Relaxed structures from a DFT study of gaseous Rh(acac)(CO); name: (acetylacetonato)(carbonyl)rhodium

They can include metastable forms and fragments. An ion may have rearranged or come apart. Learned potentials proposed many of the starting structures.

The cation of Rh(acac)(CO) (6 C, 7 H, 3 O and 1 Rh atoms, charge +1, doublet), relaxed in ωB97X-D3(BJ):
17
pbc="F F F"
Rh -1.27 0.388 1.937
C 1.446 1.856 -0.906
C 0.532 0.879 -0.225
O -0.035 1.385 0.829
C 0.362 -0.412 -0.724
C -0.464 -1.406 -0.172
C -0.571 -2.763 -0.795
O -1.176 -1.235 0.885
H 2.225 2.176 -0.197
H 0.871 2.75 -1.192
H 1.915 1.419 -1.796
H 0.919 -0.671 -1.623
H -0.267 -3.521 -0.057
H 0.05 -2.852 -1.694
H -1.624 -2.958 -1.05
C -1.43 2.012 3.083
O -1.482 2.952 3.695

The anion of Rh(acac)(CO) (6 C, 7 H, 3 O and 1 Rh atoms, charge -1, doublet), relaxed in ωB97X-D3(BJ):
17
pbc="F F F"
Rh -1.453 1.493 1.639
C 2.529 0.606 -0.541
C 1.08 0.47 -0.075
O 0.68 1.35 0.714
C 0.334 -0.633 -0.584
C -1.009 -0.936 -0.285
C -1.624 -2.169 -0.937
O -1.787 -0.297 0.475
H 3.188 0.604 0.342
H 2.651 1.581 -1.039
H 2.841 -0.194 -1.229
H 0.852 -1.307 -1.271
H -1.973 -2.854 -0.148
H -0.922 -2.702 -1.596
H -2.507 -1.862 -1.519
C -1.459 2.946 2.689
O -1.421 3.902 3.365
